Relaxed surfaces of Zr2CoNiGeSb (I212121)

Miller indices refer to the conventional cell with roughly a = 6.0 Å, b = 6.0 Å, c = 11.9 Å. A slab's termination, or an adsorbate's site, needn't be the most stable one. Unless it was free, the lattice is the bulk crystal's, which may come from another functional.

A (001) slab (4 Co, 4 Ge, 4 Ni, 4 Sb and 8 Zr atoms), relaxed in r2SCAN:
24
Lattice="5.9761 0 0 0 5.9755 0 0 0 26.9247" pbc="T T F"
Ni 1.374 5.836 7.796
Sb 2.99 1.485 8.864
Zr 3.087 4.428 9.001
Ge 5.957 4.444 9.028
Zr 5.943 1.56 9.109
Co 4.5 0.007 10.509
Co 1.498 2.978 10.509
Zr 0.012 4.483 11.894
Ge 0.006 1.496 11.965
Zr 2.998 1.493 11.984
Sb 2.998 4.48 11.973
Ni 1.503 0.033 13.463
Ni 4.491 2.955 13.462
Zr 0.01 1.495 14.94
Ge 2.994 1.492 14.96
Sb 0.01 4.483 14.951
Zr 3 4.48 15.031
Co 4.486 0.01 16.416
Co 1.512 2.981 16.416
Zr 2.955 1.427 17.816
Zr 0.099 4.535 17.924
Ge 2.969 4.519 17.896
Sb 0.002 1.503 18.06
Ni 4.363 3.128 19.129

A (001) slab (4 Co, 4 Ge, 4 Ni, 4 Sb and 8 Zr atoms), relaxed in r2SCAN with the first 12 atoms held:
24
Lattice="5.9761 0 0 0 5.9755 0 0 0 25.4783" pbc="T T F"
Co 4.507 0 10.481
Co 1.47 2.988 10.481
Zr 0 4.482 11.883
Ge 0 1.494 11.956
Zr 2.988 1.494 12.016
Sb 2.988 4.482 11.961
Ni 1.494 0.029 13.462
Ni 4.482 2.958 13.462
Zr 0 1.494 14.909
Ge 2.988 1.494 14.969
Sb 0 4.482 14.964
Zr 2.988 4.482 15.041
Ni 4.608 3.1 7.69
Ni 1.368 5.863 7.69
Sb 2.988 1.494 8.827
Ge 0 4.482 9.002
Zr 2.988 4.482 8.999
Zr 0 1.494 9.099
Co 4.469 0.01 16.417
Co 1.507 2.978 16.417
Zr 2.988 1.494 17.821
Zr 0 4.482 17.928
Ge 2.988 4.482 17.903
Sb 0 1.494 18.024

A (011) slab (8 Co, 8 Ge, 8 Ni, 8 Sb and 16 Zr atoms), relaxed in r2SCAN:
48
Lattice="5.9761 0 0 0 13.3381 0 0 0 25.6846" pbc="T T F"
Co 4.576 10.695 7.773
Sb 5.842 6.026 8.023
Sb 2.932 12.717 7.983
Zr 2.89 5.799 8.42
Zr 5.96 12.563 8.362
Ni 1.493 7.979 8.949
Ni 4.508 1.352 8.965
Ge 3.045 3.314 9.541
Zr 0.069 3.383 9.473
Ge 0.069 9.983 9.537
Zr 3.022 10.024 9.501
Co 4.425 5.346 10.206
Co 1.459 12.032 10.197
Ge 0.037 0.705 10.84
Zr 3.016 0.696 10.783
Zr 5.971 7.371 10.788
Ge 2.999 7.353 10.851
Ni 1.481 2.671 11.466
Ni 4.47 9.33 11.487
Zr 5.967 11.434 12.139
Sb 5.972 4.688 12.177
Zr 2.979 4.757 12.163
Sb 2.986 11.356 12.184
Co 1.523 6.677 12.828
Co 4.511 0.016 12.857
Zr 5.967 1.935 13.522
Sb 2.984 2.004 13.508
Zr 2.979 8.597 13.545
Sb 5.975 8.675 13.5
Ni 4.469 4.022 14.218
Ni 1.482 10.701 14.197
Ge 3.025 5.987 14.844
Ge 0.011 12.677 14.834
Zr 0.028 5.996 14.901
Zr 2.983 12.66 14.896
Co 1.437 1.347 15.478
Co 4.447 7.999 15.487
Ge 0.057 3.379 16.144
Ge 3.057 10.048 16.147
Zr 3.057 3.31 16.212
Zr 0.034 10.007 16.184
Ni 1.52 5.341 16.72
Ni 4.481 12.052 16.736
Zr 5.879 0.893 17.264
Zr 2.972 7.468 17.323
Sb 2.854 0.666 17.661
Sb 5.92 7.314 17.701
Co 1.588 9.336 17.912

A (112) slab (6 Co, 6 Ge, 6 Ni, 6 Sb and 12 Zr atoms), relaxed in r2SCAN with the first 12 atoms held:
36
Lattice="7.3078 0 0 -0.0004 8.4511 0 0 0 23.6794" pbc="T T F"
Ge 3.024 7.395 10.948
Sb 6.7 1.057 10.963
Sb 3.029 3.169 10.951
Ge 6.704 5.282 10.966
Ni 4.242 1.036 11.836
Co 0.59 3.187 11.833
Ni 4.265 5.303 11.802
Co 0.609 7.378 11.805
Zr 1.743 5.282 12.629
Zr 1.852 1.057 12.706
Zr 5.542 3.17 12.732
Zr 5.433 7.395 12.655
Sb 1.87 5.259 7.516
Sb 5.482 7.409 7.495
Ge 1.825 1.08 7.895
Ge 5.417 3.151 7.891
Ni 6.654 5.253 8.341
Co 3.005 7.429 8.342
Ni 6.726 1.088 8.366
Co 3.074 3.133 8.382
Zr 4.24 0.996 9.189
Zr 0.579 3.223 9.195
Zr 4.272 5.34 9.235
Zr 0.633 7.342 9.245
Ge 4.277 1.054 14.405
Ge 0.611 3.169 14.395
Sb 4.234 5.289 14.434
Sb 0.58 7.388 14.44
Ni 1.833 1.082 15.288
Co 5.48 3.145 15.258
Ni 1.802 5.245 15.309
Co 5.426 7.431 15.269
Zr 6.617 1.126 16.038
Zr 3.036 3.102 16.041
Zr 6.687 5.197 16.085
Zr 3.108 7.476 16.1

A (101) slab (8 Co, 8 Ge, 8 Ni, 8 Sb and 16 Zr atoms), relaxed in r2SCAN:
48
Lattice="5.9755 0 0 0 13.3383 0 0 0 25.6854" pbc="T T F"
Ni 3.036 0.597 7.749
Sb 1.36 11.933 7.917
Sb 4.298 5.312 8.003
Zr 1.308 5.524 8.43
Zr 4.398 12.04 8.39
Co 0.023 3.416 9.005
Co 3.023 9.995 8.985
Ge 4.522 1.388 9.491
Zr 4.595 8.017 9.492
Zr 1.515 1.406 9.55
Ge 1.558 8.019 9.556
Ni 2.968 5.997 10.216
Ni 5.961 12.657 10.182
Zr 1.55 10.6 10.736
Zr 4.517 3.932 10.765
Ge 4.535 10.593 10.846
Ge 1.534 3.972 10.863
Co 2.973 2.008 11.491
Co 5.974 8.664 11.468
Zr 4.489 13.293 12.14
Zr 1.508 6.623 12.181
Sb 4.499 6.664 12.191
Sb 1.505 13.333 12.188
Ni 3.042 11.327 12.828
Ni 0.054 4.665 12.857
Zr 1.502 2.698 13.545
Sb 4.493 2.658 13.497
Sb 1.511 9.328 13.495
Zr 4.496 9.369 13.504
Co 5.961 0.645 14.195
Co 2.986 7.328 14.218
Ge 1.548 5.399 14.84
Ge 4.522 12.02 14.822
Zr 4.538 5.392 14.949
Zr 1.529 12.059 14.92
Ni 2.973 3.334 15.503
Ni 5.956 9.995 15.47
Zr 4.503 1.247 16.135
Ge 4.546 7.973 16.129
Ge 1.534 1.265 16.194
Zr 1.607 7.974 16.194
Co 0.035 5.996 16.701
Co 3.011 12.576 16.68
Zr 1.41 3.951 17.296
Zr 4.296 10.467 17.255
Sb 1.31 10.679 17.682
Sb 4.348 4.058 17.768
Ni 0.049 2.056 17.936

A (110) slab (6 Co, 6 Ge, 6 Ni, 6 Sb and 12 Zr atoms), relaxed in r2SCAN with the first 12 atoms held:
36
Lattice="7.3078 0 0 -2.4213 6.8951 0 0 0 25.6019" pbc="T T F"
Co 4.255 0.848 11.726
Zr -0.569 1.698 11.743
Sb 4.279 3.441 11.743
Zr 1.766 5.222 11.743
Ge -0.581 6.886 11.743
Co -0.59 4.323 11.76
Ni 0.623 0.879 13.835
Sb 5.472 0.006 13.856
Zr 3.013 1.749 13.856
Ge 0.603 3.457 13.856
Ni 3.042 4.293 13.876
Zr -1.744 5.12 13.856
Sb 1.817 0.012 7.278
Zr 6.626 1.683 7.54
Zr 1.909 5.244 7.577
Co 4.314 0.851 7.706
Ge 4.403 3.341 7.679
Co -0.657 4.304 7.664
Ni 0.571 0.861 9.628
Zr 3.084 1.619 9.63
Sb 0.625 3.444 9.611
Ni 3.05 4.346 9.604
Zr -1.809 5.228 9.605
Ge 5.483 0.007 9.666
Ge 4.297 3.426 15.939
Co 4.246 0.91 16.001
Zr 6.669 1.805 15.98
Co -0.651 4.318 15.984
Zr 1.843 5.098 15.972
Sb -0.566 6.883 15.986
Ni 3.12 4.276 17.913
Ge 3.185 6.796 17.925
Ni 0.595 0.834 17.961
Zr 3.245 1.687 18.022
Zr 5.486 5.09 18.012
Sb 0.646 3.425 18.278

A (100) slab (8 Co, 8 Ge, 8 Ni, 8 Sb and 16 Zr atoms), relaxed in r2SCAN:
48
Lattice="5.9755 0 0 0 11.9247 0 0 0 26.9521" pbc="T T F"
Co 3.026 8.895 7.841
Ni 5.829 11.823 7.786
Sb 1.489 1.525 8.799
Sb 4.456 4.5 8.864
Zr 4.616 7.51 9.006
Zr 1.493 10.299 9.032
Ge 4.465 10.382 9.026
Zr 4.441 1.501 9.097
Zr 1.448 4.579 9.097
Ge 1.542 7.447 9.05
Ni 3 0.018 10.508
Co 0.019 3.013 10.503
Ni 2.969 5.952 10.528
Co 0.001 8.93 10.532
Zr 1.475 1.588 11.924
Ge 4.464 1.518 11.985
Zr 4.498 4.397 11.951
Ge 1.508 4.464 11.996
Zr 1.508 7.415 12.015
Sb 4.486 7.464 12.011
Sb 1.49 10.433 12.007
Zr 4.472 10.483 11.987
Co 2.982 2.99 13.41
Ni 5.937 0.008 13.468
Ni 0.038 5.97 13.484
Co 2.993 8.952 13.542
Sb 1.49 1.502 14.941
Zr 4.467 1.452 14.937
Sb 4.485 4.471 14.945
Zr 1.504 4.52 14.965
Ge 1.511 7.48 14.968
Zr 4.501 7.55 15.028
Zr 1.478 10.359 15.001
Ge 4.467 10.427 14.956
Co 5.974 2.968 16.42
Ni 2.975 5.98 16.444
Co 5.957 8.975 16.449
Ni 3.006 11.915 16.424
Zr 1.359 1.547 17.946
Ge 4.433 1.485 17.902
Zr 4.483 4.337 17.92
Ge 1.51 4.42 17.926
Zr 1.535 7.463 17.856
Zr 4.527 10.541 17.855
Sb 1.52 10.462 18.088
Sb 4.487 7.488 18.153
Co 2.95 2.932 19.111
Ni 0.147 5.861 19.167

A (010) slab (8 Co, 8 Ge, 8 Ni, 8 Sb and 16 Zr atoms), relaxed in r2SCAN:
48
Lattice="5.9761 0 0 0 11.9247 0 0 0 26.9511" pbc="T T F"
Ni 1.468 5.92 7.83
Co 4.602 8.836 7.792
Sb 2.961 10.493 8.801
Sb 0.017 1.486 8.856
Zr 5.861 4.434 9.03
Ge 2.949 4.491 9.045
Ge 0.044 7.408 9.026
Zr 3.035 7.461 9.041
Zr 2.991 1.701 9.089
Zr 0.019 10.312 9.075
Ni 4.458 0.027 10.483
Co 1.512 2.97 10.529
Ni 4.489 5.951 10.523
Co 1.487 8.963 10.53
Zr 5.959 1.452 11.94
Zr 3.009 10.483 11.918
Ge 2.978 1.513 11.986
Zr 2.974 4.39 12.019
Sb 5.967 4.464 12.018
Zr 0.011 7.541 11.995
Sb 2.996 7.464 12.015
Ge 0.011 10.426 11.978
Ni 1.5 0.005 13.406
Co 4.444 2.981 13.471
Ni 1.488 5.967 13.545
Co 4.52 8.944 13.481
Sb 5.968 1.501 14.936
Zr 0.014 10.353 14.932
Sb 2.997 10.426 14.934
Zr 2.977 1.579 14.956
Ge 2.977 4.463 14.973
Zr 5.955 4.521 15.033
Zr 3.005 7.415 15.011
Ge 0.01 7.475 14.965
Co 1.501 3 16.421
Co 1.476 8.933 16.422
Ni 4.475 11.913 16.428
Ni 4.506 5.989 16.468
Ge 2.944 1.446 17.925
Zr 5.929 1.499 17.91
Zr 2.969 4.349 17.876
Zr 5.973 7.663 17.862
Zr 3.103 10.396 17.921
Ge 0.039 10.453 17.906
Sb 2.971 7.449 18.095
Sb 0.027 4.53 18.15
Ni 1.52 11.882 19.121
Co 4.362 2.874 19.159

A (103) slab (16 Co, 16 Ge, 16 Ni, 16 Sb and 32 Zr atoms), relaxed in r2SCAN:
96
Lattice="5.9755 0 0 0 21.5318 0 0 0 28.2386" pbc="T T F"
Ni 5.884 3.994 7.622
Ge 4.549 5.859 8.006
Zr 1.569 5.901 8.052
Ge 1.553 16.561 8.095
Zr 4.403 16.551 8.114
Co 0.043 7.821 8.516
Co 3.011 18.553 8.524
Sb 1.441 20.729 8.549
Sb 4.459 9.986 8.55
Zr 1.506 9.876 8.848
Zr 4.462 20.622 8.847
Ni 3.026 1.171 9.28
Ni 0.071 11.952 9.281
Sb 1.522 3.256 9.46
Sb 4.537 14.019 9.498
Zr 1.583 14.128 9.521
Zr 4.497 3.306 9.586
Co 2.953 5.42 9.981
Co 5.935 16.184 10.005
Zr 4.491 7.46 10.33
Zr 1.48 18.232 10.35
Ge 1.504 7.436 10.428
Ge 4.477 18.183 10.427
Ni 2.939 9.528 10.815
Ni 5.901 20.289 10.817
Ge 4.487 0.822 11.222
Ge 1.528 11.611 11.209
Zr 1.484 0.859 11.257
Zr 4.495 11.63 11.266
Co 5.951 2.875 11.625
Co 2.963 13.641 11.628
Zr 1.482 4.958 12.067
Sb 4.475 4.984 12.056
Sb 1.481 15.738 12.051
Zr 4.465 15.728 12.09
Ni 0.035 7.033 12.485
Ni 3.008 17.793 12.496
Zr 1.492 9.085 12.846
Zr 4.462 19.841 12.846
Sb 4.484 9.113 12.897
Sb 1.478 19.882 12.904
Co 2.976 0.427 13.27
Co 0.004 11.191 13.273
Zr 4.466 2.427 13.609
Zr 1.49 13.191 13.612
Ge 1.485 2.46 13.676
Ge 4.481 13.226 13.688
Ni 2.947 4.55 14.114
Ni 5.935 15.308 14.125
Ge 1.493 6.632 14.55
Zr 4.478 6.667 14.627
Zr 1.478 17.431 14.629
Ge 4.473 17.398 14.563
Co 2.992 8.667 14.965
Co 5.964 19.431 14.969
Sb 1.496 10.745 15.342
Sb 4.466 21.508 15.335
Zr 1.474 0.017 15.392
Zr 4.479 10.773 15.393
Ni 0.02 2.065 15.743
Ni 3.023 12.825 15.754
Zr 1.477 4.13 16.148
Sb 4.469 4.12 16.188
Sb 1.488 14.874 16.183
Zr 4.47 14.9 16.171
Co 5.951 6.217 16.611
Co 2.964 16.983 16.614
Zr 1.507 8.228 16.973
Ge 4.516 8.246 17.03
Ge 1.5 19.036 17.016
Zr 4.471 18.999 16.982
Ni 5.927 10.33 17.424
Ni 2.914 21.1 17.422
Ge 1.489 1.675 17.812
Ge 4.492 12.422 17.81
Zr 4.468 1.626 17.889
Zr 1.503 12.398 17.909
Co 2.947 3.674 18.234
Co 5.94 14.438 18.258
Zr 4.57 5.729 18.718
Sb 1.549 5.839 18.741
Zr 1.509 16.552 18.652
Sb 4.509 16.602 18.778
Ni 3.059 7.906 18.957
Ni 0.038 18.687 18.959
Zr 4.494 9.982 19.391
Zr 1.475 20.768 19.391
Co 0.023 1.305 19.715
Sb 1.471 9.872 19.688
Co 3.031 12.037 19.723
Sb 4.429 20.66 19.69
Zr 1.416 3.307 20.124
Ge 4.541 3.297 20.144
Ge 1.561 13.999 20.232
Zr 4.557 13.957 20.187
Ni 2.896 15.864 20.616

A (102) slab (10 Co, 10 Ge, 10 Ni, 10 Sb and 20 Zr atoms), relaxed in r2SCAN:
60
Lattice="5.9755 0 0 0 16.8835 0 0 0 23.5671" pbc="T T F"
Sb 1.438 11.574 7.349
Sb 1.463 15.849 7.37
Zr 4.474 3.126 7.504
Zr 4.548 7.468 7.591
Zr 4.489 15.774 7.647
Co 2.984 1.118 7.707
Ge 1.678 3.144 7.688
Ni 2.984 5.254 7.693
Zr 4.453 11.53 7.685
Ni 2.996 13.679 7.713
Ge 1.719 7.339 7.758
Co 3.018 9.413 7.755
Ni 5.964 3.147 9.64
Co 5.942 7.395 9.618
Zr 1.465 9.472 9.597
Zr 1.487 1.012 9.689
Sb 4.485 1.059 9.684
Zr 1.481 5.214 9.691
Sb 4.488 5.284 9.672
Ge 4.473 9.438 9.684
Ni 5.902 11.599 9.665
Ge 4.472 13.691 9.68
Zr 1.479 13.776 9.677
Co 5.893 15.785 9.672
Zr 4.459 11.562 11.746
Zr 4.447 15.739 11.719
Ni 2.946 1.038 11.784
Ge 1.471 3.16 11.799
Zr 4.447 3.221 11.849
Co 2.983 5.245 11.815
Sb 1.477 7.363 11.782
Zr 4.459 7.398 11.821
Ni 3.004 9.48 11.784
Sb 1.477 11.597 11.785
Co 2.983 13.715 11.752
Ge 1.471 15.8 11.768
Sb 4.485 1.017 13.883
Zr 1.487 1.064 13.878
Co 5.893 3.175 13.896
Zr 1.479 5.184 13.89
Ge 4.472 5.269 13.887
Ni 5.902 7.361 13.902
Ge 4.473 9.522 13.883
Co 5.942 11.565 13.949
Zr 1.481 13.746 13.876
Sb 4.488 13.675 13.896
Ni 5.964 15.813 13.927
Zr 1.465 9.488 13.97
Co 3.018 9.547 15.812
Ge 1.719 11.621 15.809
Co 2.984 0.959 15.86
Zr 4.489 3.185 15.92
Ni 2.996 5.281 15.854
Zr 4.453 7.429 15.882
Ni 2.984 13.706 15.874
Ge 1.678 15.816 15.879
Zr 4.548 11.492 15.976
Zr 4.474 15.834 16.063
Sb 1.463 3.111 16.197
Sb 1.438 7.386 16.218

A (012) slab (10 Co, 10 Ge, 10 Ni, 10 Sb and 20 Zr atoms), relaxed in r2SCAN:
60
Lattice="5.9761 0 0 0 16.8827 0 0 0 23.5667" pbc="T T F"
Sb 2.921 12.644 7.349
Sb 2.952 0.014 7.388
Zr 0.02 8.404 7.522
Zr 0.024 4.222 7.571
Zr 5.93 12.76 7.637
Zr 0.008 0.009 7.703
Ni 4.509 2.196 7.715
Ge 3.187 4.279 7.689
Co 4.484 6.355 7.733
Ge 3.192 8.453 7.736
Ni 4.452 10.512 7.677
Co 4.516 14.766 7.739
Zr 2.962 2.112 9.625
Ni 1.452 4.204 9.631
Co 1.474 8.454 9.622
Zr 3.004 14.745 9.633
Co 1.403 0.021 9.66
Ge 5.97 2.14 9.681
Sb 0.008 6.339 9.694
Zr 2.971 6.404 9.654
Sb 5.974 10.532 9.664
Zr 2.973 10.56 9.741
Ni 1.449 12.703 9.685
Ge 0.007 14.814 9.678
Zr 5.948 0.084 11.714
Zr 5.951 12.699 11.744
Ni 4.474 14.765 11.748
Sb 2.965 0.02 11.77
Co 4.493 2.124 11.783
Sb 2.965 4.228 11.797
Ni 4.474 6.366 11.819
Zr 5.951 8.432 11.823
Ge 2.974 8.465 11.776
Co 4.461 10.566 11.783
Ge 2.974 12.667 11.791
Zr 5.948 4.165 11.852
Zr 2.973 10.571 13.826
Ni 1.452 0.044 13.936
Zr 2.962 2.136 13.941
Ge 5.97 2.109 13.886
Co 1.403 4.228 13.907
Ge 0.007 6.317 13.889
Zr 3.004 6.387 13.934
Ni 1.449 8.429 13.882
Sb 5.974 10.599 13.903
Co 1.474 12.678 13.945
Zr 2.971 14.727 13.913
Sb 0.008 14.793 13.873
Co 4.516 6.365 15.828
Ge 3.192 12.678 15.831
Co 4.484 14.776 15.834
Ni 4.509 2.052 15.852
Zr 0.008 4.24 15.864
Zr 5.93 8.372 15.93
Ni 4.452 10.619 15.89
Ge 3.187 16.852 15.878
Zr 0.024 0.027 15.996
Zr 0.02 12.728 16.044
Sb 2.952 4.235 16.179
Sb 2.921 8.487 16.218

A (013) slab (8 Co, 8 Ge, 8 Ni, 8 Sb and 16 Zr atoms), relaxed in r2SCAN with the first 18 atoms held:
48
Lattice="5.9761 0 0 2.988 10.7652 0 0 0 27.8318" pbc="T T F"
Co 1.47 0.837 11.653
Ge 2.988 9.541 12.053
Zr 5.976 9.508 12.104
Ni 4.482 7.487 12.497
Sb 2.988 5.388 12.903
Zr 5.976 5.345 12.968
Co 4.507 3.324 13.308
Zr 5.976 1.304 13.648
Sb 2.988 1.261 13.713
Ni 7.47 9.926 14.119
Zr 2.988 7.906 14.512
Ge 5.976 7.872 14.563
Co 7.446 5.812 14.963
Zr 2.988 3.718 15.413
Ge 5.976 3.751 15.363
Ni 1.494 1.698 15.806
Sb 2.988 10.363 16.213
Zr 5.976 10.32 16.278
Ni 4.394 10.51 7.649
Ge 3.053 8.62 7.975
Zr 6.049 8.654 7.981
Co 4.492 6.622 8.498
Zr 6.047 4.517 8.755
Ge 3.217 4.606 8.882
Ni 4.556 2.58 9.295
Sb 3.029 0.482 9.486
Zr 6.005 0.361 9.672
Co 7.441 9.094 9.999
Sb 5.995 7.013 10.433
Zr 2.996 7.107 10.363
Ni 1.477 4.934 10.788
Zr 2.987 2.907 11.212
Ge 6.003 2.896 11.24
Co 4.484 8.302 16.633
Zr 5.986 6.247 16.982
Sb 3.001 6.266 17.051
Ni 4.443 4.132 17.445
Ge 3.014 2.047 17.845
Zr 6.005 2.141 17.864
Co 4.44 0.012 18.235
Ge 6.03 8.649 18.653
Zr 3.069 8.795 18.763
Ni 7.429 6.645 19.012
Zr 2.935 4.432 19.46
Co 1.521 2.443 19.724
Sb 5.906 4.619 19.737
Zr 2.859 0.247 20.058
Sb 5.827 0.471 20.488
